Relaxed surfaces of YAlO3 (Pnma)

Miller indices refer to the conventional cell with roughly a = 5.3 Å, b = 7.4 Å, c = 5.2 Å. A slab's termination, or an adsorbate's site, needn't be the most stable one. Unless it was free, the lattice is the bulk crystal's, which may come from another functional.

A (100) slab with H added as an adsorbate (Al8HO24Y8, net moment 1 μB), relaxed in r2SCAN with the first 28 atoms held:
41
Lattice="5.18 0 0 0 7.3777 0 0 0 25.4892" pbc="T T F"
O 1.635 3.809 6.587
O 1.635 7.257 6.587
Y 2.438 1.844 7.215
O 4.747 5.533 7.282
O 0.228 1.844 7.522
Al 0.125 3.796 7.594
Y 2.56 5.533 7.633
Al 0.125 7.271 7.594
O 3.669 0.295 8.511
O 3.669 3.394 8.511
O 1.033 4.013 9.153
O 1.033 7.053 9.153
Y 5.059 1.844 9.825
O 3.03 5.533 10.017
Al 2.597 3.722 10.127
Al 2.597 7.344 10.127
O 2.167 1.844 10.183
Y 0.044 5.533 10.531
O 4.115 0.318 11.229
O 4.115 3.371 11.229
O 1.525 4.007 11.76
O 1.525 7.06 11.76
Y 2.634 1.844 12.459
O 4.757 5.533 12.806
Al 0.007 0.033 12.862
Al 0.007 3.656 12.862
O 0.44 1.844 12.973
Y 2.469 5.533 13.164
O 3.634 3.343 13.83
O 3.622 0.347 13.924
O 1.08 3.989 14.486
O 1.018 7.073 14.464
Y 5.162 1.889 15.287
Al 2.746 3.599 15.398
O 2.91 5.527 15.399
Al 2.564 0.07 15.452
O 2.142 1.878 15.674
Y 5.129 5.484 15.836
O 4.251 3.53 16.406
O 4.103 0.197 16.541
H 3.94 0.379 17.471
